Relaxed structures from a DFT study of the asymmetric 46.8° grain boundary (1 -12 8)/(14 -3 2) (Σ19) in fcc Cu

They can include metastable forms and reference structures, such as a clean host or a free molecule. Learned potentials proposed many of the starting structures, and made any amorphous part.

A form of the boundary (Cu247), relaxed in r2SCAN:
247
Lattice="7.5851 0 -0.0003 -3.3712 12.1841 -0.0083 2.4139 1.7324 30.9031" pbc="T T T"
Cu 4.005 8.851 0.088
Cu 3.582 2.167 0.163
Cu -0.212 7.685 0.318
Cu 6.951 1.002 0.42
Cu 3.161 6.511 0.563
Cu -0.633 12.022 0.68
Cu -1.058 5.348 0.794
Cu 2.316 4.175 1.033
Cu 2.738 10.859 0.953
Cu -1.479 9.701 1.199
Cu 5.685 3.006 1.278
Cu 1.897 8.523 1.443
Cu 1.47 1.844 1.514
Cu 5.261 7.364 1.675
Cu 4.845 0.674 1.795
Cu 1.049 6.189 1.91
Cu -2.748 11.707 2.058
Cu 4.422 5.016 2.16
Cu 0.632 10.535 2.315
Cu 0.197 3.856 2.374
Cu 3.58 2.679 2.639
Cu 3.998 9.375 2.565
Cu -0.22 8.212 2.785
Cu 6.942 1.516 2.897
Cu 3.165 7.025 3.042
Cu 2.728 0.357 3.145
Cu -1.073 5.879 3.261
Cu 2.739 11.373 3.446
Cu 2.319 4.69 3.503
Cu -1.493 10.233 3.679
Cu 5.674 3.519 3.759
Cu 1.901 9.043 3.922
Cu 1.455 2.36 3.96
Cu 5.255 7.895 4.15
Cu 4.838 1.181 4.271
Cu 1.044 6.716 4.36
Cu -2.758 12.216 4.563
Cu 4.438 5.538 4.659
Cu 0.174 4.389 4.807
Cu 0.62 11.059 4.789
Cu 3.573 3.19 5.115
Cu 3.995 9.893 5.076
Cu -0.233 8.746 5.233
Cu 6.932 2.01 5.369
Cu 3.18 7.549 5.519
Cu 2.685 0.859 5.592
Cu -1.077 6.45 5.753
Cu 2.326 5.232 5.94
Cu 2.76 11.869 5.96
Cu -1.54 10.713 6.209
Cu 5.683 4.048 6.252
Cu 1.407 2.904 6.356
Cu 1.899 9.573 6.39
Cu 4.822 1.689 6.723
Cu 5.203 8.385 6.657
Cu 1.086 7.263 6.776
Cu 0.648 0.486 7.195
Cu 0.156 4.969 7.193
Cu 4.501 6.093 7.188
Cu 0.497 11.561 7.234
Cu 3.604 3.846 7.557
Cu -0.327 9.047 7.654
Cu 6.882 2.464 7.812
Cu 4.067 10.351 7.78
Cu 2.71 1.607 7.914
Cu 3.138 8.054 8.054
Cu 2.169 5.761 8.374
Cu 2.636 12.324 8.384
Cu 1.204 3.482 8.685
Cu 5.981 4.678 8.847
Cu -0.286 6.863 8.754
Cu 1.534 9.941 8.761
Cu -1.127 10.71 9.145
Cu 4.897 2.465 9.176
Cu 5.362 8.394 9.245
Cu 0.457 12.489 9.504
Cu 4.18 6.205 9.633
Cu 3.072 3.955 9.944
Cu 4.483 11.805 9.938
Cu 1.664 1.608 10.044
Cu 3.39 9.592 10.146
Cu 1.97 7.471 10.154
Cu 0.719 5.211 10.337
Cu 7.098 2.954 10.429
Cu -0.093 8.723 10.595
Cu 5.878 0.816 10.758
Cu 6.248 6.501 10.926
Cu 1.258 10.797 10.937
Cu 5.085 4.276 11.145
Cu 3.755 2.038 11.343
Cu 5.459 9.881 11.417
Cu -0.918 11.991 11.448
Cu 4.161 7.733 11.565
Cu 2.862 5.594 11.718
Cu 1.604 3.347 11.856
Cu 7.958 1.132 12.051
Cu 3.374 11.121 12.146
Cu 2.051 8.915 12.219
Cu 0.755 6.819 12.288
Cu 7.122 4.615 12.467
Cu 5.867 2.423 12.641
Cu 1.214 12.386 12.812
Cu 6.271 8.033 12.918
Cu -0.059 10.149 12.883
Cu 4.995 5.872 13.067
Cu 3.724 3.691 13.206
Cu 2.468 1.469 13.384
Cu 5.434 11.425 13.512
Cu 4.178 9.253 13.577
Cu 2.89 7.099 13.713
Cu 1.622 4.944 13.823
Cu 7.953 2.749 13.977
Cu 3.323 12.71 14.119
Cu 2.067 10.494 14.215
Cu 0.788 8.32 14.34
Cu 7.1 6.183 14.435
Cu 5.833 4.012 14.578
Cu 4.577 1.813 14.723
Cu -0.054 11.758 14.85
Cu 6.271 9.558 14.971
Cu 5.005 7.411 15.07
Cu 3.728 5.248 15.199
Cu 2.465 3.078 15.319
Cu 5.42 13.04 15.444
Cu 4.161 10.817 15.586
Cu 2.898 8.647 15.705
Cu 1.621 6.484 15.835
Cu 0.356 4.337 15.933
Cu 6.681 2.137 16.055
Cu 2.049 12.082 16.182
Cu 0.794 9.883 16.327
Cu -0.474 7.712 16.469
Cu 5.839 5.575 16.564
Cu 4.56 3.401 16.69
Cu 3.304 1.185 16.785
Cu -1.327 11.146 16.928
Cu 5.004 8.951 17.081
Cu 3.737 6.796 17.191
Cu 2.448 4.642 17.327
Cu 1.193 2.47 17.392
Cu 4.158 12.426 17.52
Cu 2.902 10.204 17.699
Cu 1.632 8.023 17.837
Cu 6.686 3.746 18.022
Cu 0.355 5.862 17.987
Cu 5.413 1.509 18.092
Cu 0.759 11.472 18.263
Cu -0.496 9.28 18.438
Cu 5.872 7.076 18.617
Cu 4.575 4.98 18.685
Cu 3.253 2.774 18.758
Cu -1.331 12.763 18.853
Cu 5.022 10.548 19.049
Cu 3.765 8.301 19.186
Cu 2.465 6.162 19.339
Cu 7.545 1.904 19.456
Cu 1.167 4.014 19.487
Cu 2.872 11.857 19.561
Cu 1.542 9.619 19.759
Cu 5.369 3.098 19.967
Cu 0.379 7.394 19.979
Cu 0.748 13.079 20.147
Cu 6.72 5.172 20.31
Cu -0.472 10.941 20.475
Cu 5.907 8.684 20.567
Cu 3.236 4.303 20.758
Cu 4.657 6.424 20.751
Cu 4.962 12.287 20.86
Cu 2.144 2.09 20.967
Cu 3.554 9.94 20.961
Cu 2.447 7.69 21.272
Cu 6.169 1.406 21.4
Cu 1.265 5.501 21.66
Cu 1.73 11.43 21.728
Cu 7.753 3.185 21.76
Cu 5.093 3.954 22.143
Cu 0.646 9.217 22.057
Cu 6.912 7.032 22.151
Cu 5.423 10.413 22.219
Cu 3.99 1.571 22.52
Cu 4.458 8.135 22.531
Cu 3.488 5.841 22.851
Cu 3.916 12.288 22.991
Cu 2.56 3.544 23.124
Cu -0.256 11.431 23.092
Cu 6.953 4.849 23.25
Cu 3.022 10.049 23.348
Cu 6.13 2.334 23.67
Cu 2.126 7.802 23.716
Cu 6.47 8.926 23.712
Cu 5.978 13.409 23.709
Cu 5.541 6.632 24.128
Cu 1.424 5.51 24.247
Cu 1.805 12.206 24.181
Cu 4.727 4.322 24.514
Cu 5.22 10.991 24.549
Cu 8.167 3.182 24.696
Cu 0.943 9.847 24.653
Cu 3.867 2.026 24.944
Cu 4.301 8.663 24.964
Cu 7.703 7.445 25.151
Cu 3.942 13.036 25.312
Cu 3.447 6.346 25.385
Cu -0.305 11.885 25.535
Cu 6.859 5.149 25.672
Cu 2.631 4.002 25.828
Cu 3.053 10.705 25.79
Cu 6.007 2.836 26.115
Cu 6.452 9.506 26.098
Cu 2.188 8.357 26.245
Cu 9.385 1.679 26.341
Cu 5.583 7.179 26.544
Cu 1.789 12.714 26.634
Cu 1.371 6 26.754
Cu 5.172 11.535 26.944
Cu 4.726 4.852 26.982
Cu 0.953 10.376 27.146
Cu 8.12 3.662 27.225
Cu 4.308 9.205 27.401
Cu 3.888 2.522 27.458
Cu 7.7 8.016 27.643
Cu 3.899 13.538 27.759
Cu 3.461 6.87 27.862
Cu -0.316 12.379 28.007
Cu 6.846 5.683 28.12
Cu 2.629 4.521 28.34
Cu 3.047 11.216 28.265
Cu 6.429 10.039 28.531
Cu 5.995 3.36 28.589
Cu 2.204 8.879 28.744
Cu 9.375 2.188 28.846
Cu 5.577 7.706 28.994
Cu 1.782 13.221 29.11
Cu 1.366 6.531 29.229
Cu 5.157 12.051 29.39
Cu 4.729 5.372 29.461
Cu 0.942 10.889 29.626
Cu 8.106 4.194 29.706
Cu 4.311 9.72 29.871
Cu 3.888 3.036 29.951
Cu 7.685 8.548 30.11
Cu 7.26 1.873 30.224
Cu 3.466 7.384 30.342
Cu -0.325 12.893 30.484
Cu 6.839 6.21 30.586
Cu 3.045 11.728 30.741
Cu 2.622 5.044 30.817

A form of the boundary (Cu242), relaxed in r2SCAN:
242
Lattice="7.5851 0 0.0046 -3.3712 12.1841 -0.0136 -1.3928 3.0416 30.259" pbc="T T T"
Cu 4.003 8.842 0.052
Cu 3.579 2.175 0.199
Cu -0.208 7.673 0.299
Cu 6.949 1.01 0.44
Cu 3.159 6.515 0.56
Cu -0.631 12.018 0.674
Cu -1.057 5.355 0.81
Cu 2.736 10.851 0.917
Cu 2.318 4.182 1.064
Cu -1.476 9.683 1.147
Cu 5.681 3.026 1.308
Cu 1.897 8.512 1.416
Cu 1.471 1.849 1.548
Cu 5.26 7.361 1.674
Cu 4.844 0.679 1.798
Cu 1.054 6.19 1.929
Cu -2.751 11.698 2.01
Cu 4.419 5.032 2.182
Cu 0.634 10.52 2.273
Cu 0.202 3.872 2.409
Cu 3.995 9.356 2.524
Cu 3.586 2.686 2.673
Cu -0.218 8.197 2.764
Cu 6.933 1.541 2.899
Cu 2.741 0.35 3.137
Cu 3.163 7.029 3.061
Cu -1.071 5.89 3.295
Cu 2.727 11.362 3.392
Cu 2.323 4.703 3.542
Cu -1.492 10.201 3.585
Cu 5.676 3.555 3.778
Cu 1.893 9.02 3.893
Cu 1.466 2.377 3.992
Cu 5.252 7.873 4.182
Cu 4.86 1.198 4.291
Cu 1.043 6.717 4.405
Cu -2.773 12.233 4.437
Cu 4.419 5.551 4.696
Cu 0.626 11.033 4.742
Cu 0.189 4.406 4.855
Cu 3.987 9.851 4.994
Cu 3.602 3.21 5.145
Cu -0.262 8.701 5.208
Cu -0.654 2.111 5.385
Cu 2.748 0.893 5.569
Cu 3.186 7.526 5.578
Cu -1.117 6.372 5.827
Cu 2.737 11.891 5.88
Cu 2.322 5.235 6.008
Cu -1.54 10.746 5.978
Cu 5.627 4.046 6.282
Cu 1.877 9.532 6.341
Cu 1.509 2.925 6.403
Cu 4.923 1.755 6.814
Cu 0.92 7.222 6.848
Cu -2.296 8.328 6.816
Cu -2.79 12.814 6.82
Cu 0.656 11.69 7.178
Cu 0.099 4.709 7.276
Cu 4.492 6.01 7.403
Cu 3.939 10.307 7.435
Cu -0.233 9.447 7.529
Cu 3.559 3.717 7.675
Cu 2.594 1.422 7.998
Cu 3.062 7.986 7.999
Cu -1.738 11.323 8.305
Cu 0.135 2.524 8.376
Cu 1.962 5.612 8.378
Cu 3.029 12.522 8.466
Cu -0.706 6.371 8.763
Cu 1.947 10.305 8.791
Cu 5.784 4.055 8.866
Cu 0.883 8.142 9.12
Cu 4.604 1.868 9.254
Cu 4.901 7.455 9.557
Cu 0.128 11.798 9.563
Cu -1.286 9.442 9.654
Cu 2.392 3.13 9.778
Cu 3.811 5.244 9.77
Cu 4.149 10.792 10.041
Cu -2.231 13.051 9.953
Cu 0.329 4.382 10.216
Cu 2.929 8.654 10.374
Cu 6.673 2.159 10.547
Cu 1.683 6.452 10.56
Cu 2.139 12.117 10.762
Cu -1.703 5.533 11.041
Cu 0.805 9.876 10.957
Cu -0.495 7.644 11.063
Cu 4.587 3.388 11.19
Cu 3.283 1.249 11.337
Cu -1.347 11.184 11.466
Cu -2.575 8.971 11.663
Cu 2.474 4.569 11.844
Cu 3.798 6.775 11.769
Cu 1.179 2.47 11.909
Cu -3.408 12.453 12.08
Cu 2.918 10.264 12.254
Cu 1.634 8.042 12.43
Cu -0.886 3.684 12.544
Cu 0.365 5.805 12.505
Cu 5.421 1.523 12.683
Cu 0.771 11.528 12.819
Cu -0.484 9.31 12.997
Cu -1.724 7.085 13.131
Cu 4.604 4.904 13.201
Cu 3.316 2.747 13.33
Cu -1.326 12.775 13.444
Cu -2.581 10.589 13.592
Cu 3.745 8.375 13.729
Cu 2.49 6.151 13.838
Cu 1.216 3.965 13.959
Cu -0.058 1.822 14.06
Cu 2.886 11.847 14.188
Cu 1.622 9.66 14.335
Cu 0.369 7.425 14.473
Cu -0.89 5.212 14.587
Cu 5.434 3.046 14.692
Cu 0.787 13.077 14.813
Cu -0.489 10.909 14.944
Cu -1.746 8.709 15.072
Cu 4.585 6.488 15.191
Cu 3.328 4.288 15.319
Cu 2.052 2.12 15.45
Cu -2.595 12.151 15.571
Cu 3.729 9.985 15.676
Cu 2.471 7.772 15.79
Cu 1.218 5.537 15.928
Cu -0.047 3.35 16.075
Cu 2.897 13.375 16.203
Cu 1.623 11.232 16.304
Cu 0.349 9.046 16.425
Cu -0.906 6.823 16.533
Cu 5.42 4.608 16.671
Cu 4.165 2.422 16.819
Cu -0.477 12.45 16.933
Cu 4.563 8.112 17.132
Cu -1.764 10.293 17.062
Cu 3.323 5.887 17.265
Cu 2.068 3.669 17.444
Cu -2.582 13.674 17.579
Cu 3.726 11.513 17.719
Cu 1.205 7.155 17.833
Cu 2.474 9.392 17.758
Cu -0.079 4.933 18.009
Cu 6.248 2.744 18.182
Cu 0.366 10.628 18.419
Cu 1.66 12.727 18.354
Cu -0.959 8.422 18.494
Cu 5.415 6.226 18.6
Cu 4.186 4.013 18.797
Cu -0.444 13.948 18.926
Cu -1.748 11.809 19.072
Cu 3.335 7.553 19.2
Cu 4.542 9.664 19.222
Cu 2.034 5.321 19.306
Cu 0.701 3.08 19.501
Cu 1.156 8.745 19.702
Cu -3.833 13.038 19.716
Cu -0.09 6.543 19.889
Cu 2.51 10.815 20.046
Cu -1.309 4.405 20.222
Cu 5.07 2.146 20.31
Cu -0.972 9.953 20.492
Cu 0.447 12.067 20.485
Cu 4.125 5.756 20.608
Cu 2.711 3.399 20.699
Cu -2.061 7.742 20.706
Cu -1.764 13.329 21.008
Cu 1.956 7.055 21.143
Cu -2.945 11.142 21.396
Cu 0.892 4.892 21.472
Cu 3.545 8.826 21.499
Cu -0.19 2.675 21.797
Cu 0.877 9.585 21.885
Cu 2.704 12.673 21.887
Cu 4.577 3.874 21.958
Cu -0.223 7.211 22.264
Cu 0.246 13.775 22.265
Cu -0.72 11.48 22.588
Cu 3.073 5.75 22.734
Cu -1.099 4.89 22.828
Cu -1.653 9.187 22.86
Cu 2.74 10.488 22.986
Cu 2.183 3.507 23.085
Cu 5.629 2.383 23.442
Cu 5.135 6.869 23.447
Cu 1.919 7.975 23.415
Cu -2.084 13.442 23.449
Cu 0.962 5.665 23.922
Cu 1.331 12.272 23.86
Cu -2.788 11.151 23.98
Cu 4.38 4.451 24.285
Cu 0.518 9.962 24.254
Cu 0.102 3.306 24.383
Cu 3.957 8.825 24.436
Cu -0.346 7.671 24.685
Cu 0.092 14.304 24.694
Cu 3.493 13.086 24.878
Cu 3.101 6.496 25.054
Cu -0.763 11.987 25.117
Cu -1.148 5.346 25.269
Cu 2.65 10.791 25.407
Cu 2.213 4.164 25.521
Cu -1.58 9.646 25.566
Cu 5.613 2.964 25.826
Cu 1.796 8.48 25.858
Cu -2.021 13.999 25.972
Cu -2.413 7.324 26.081
Cu 1.374 12.82 26.271
Cu 0.946 6.177 26.369
Cu -2.837 11.642 26.484
Cu 4.331 4.996 26.677
Cu 0.516 10.494 26.721
Cu 0.113 3.835 26.871
Cu 3.91 9.307 26.967
Cu 0.098 14.847 27.125
Cu -0.324 8.168 27.201
Cu -4.094 13.656 27.364
Cu 3.057 7 27.499
Cu -0.746 12.511 27.59
Cu -1.156 5.841 27.739
Cu 2.637 11.326 27.853
Cu 2.205 4.677 27.99
Cu -1.58 10.165 28.081
Cu 5.59 3.499 28.253
Cu 1.785 9.007 28.334
Cu -2.005 14.518 28.464
Cu -2.421 7.836 28.589
Cu 1.368 13.348 28.714
Cu 0.942 6.685 28.847
Cu -2.842 12.171 28.955
Cu 4.315 5.514 29.116
Cu 0.521 11.015 29.199
Cu 0.103 4.346 29.346
Cu 3.896 9.842 29.453
Cu 3.471 3.179 29.588
Cu -0.32 8.682 29.703
Cu -4.11 14.187 29.822
Cu 3.047 7.524 29.964
Cu -0.739 13.022 30.064
Cu -1.164 6.355 30.21
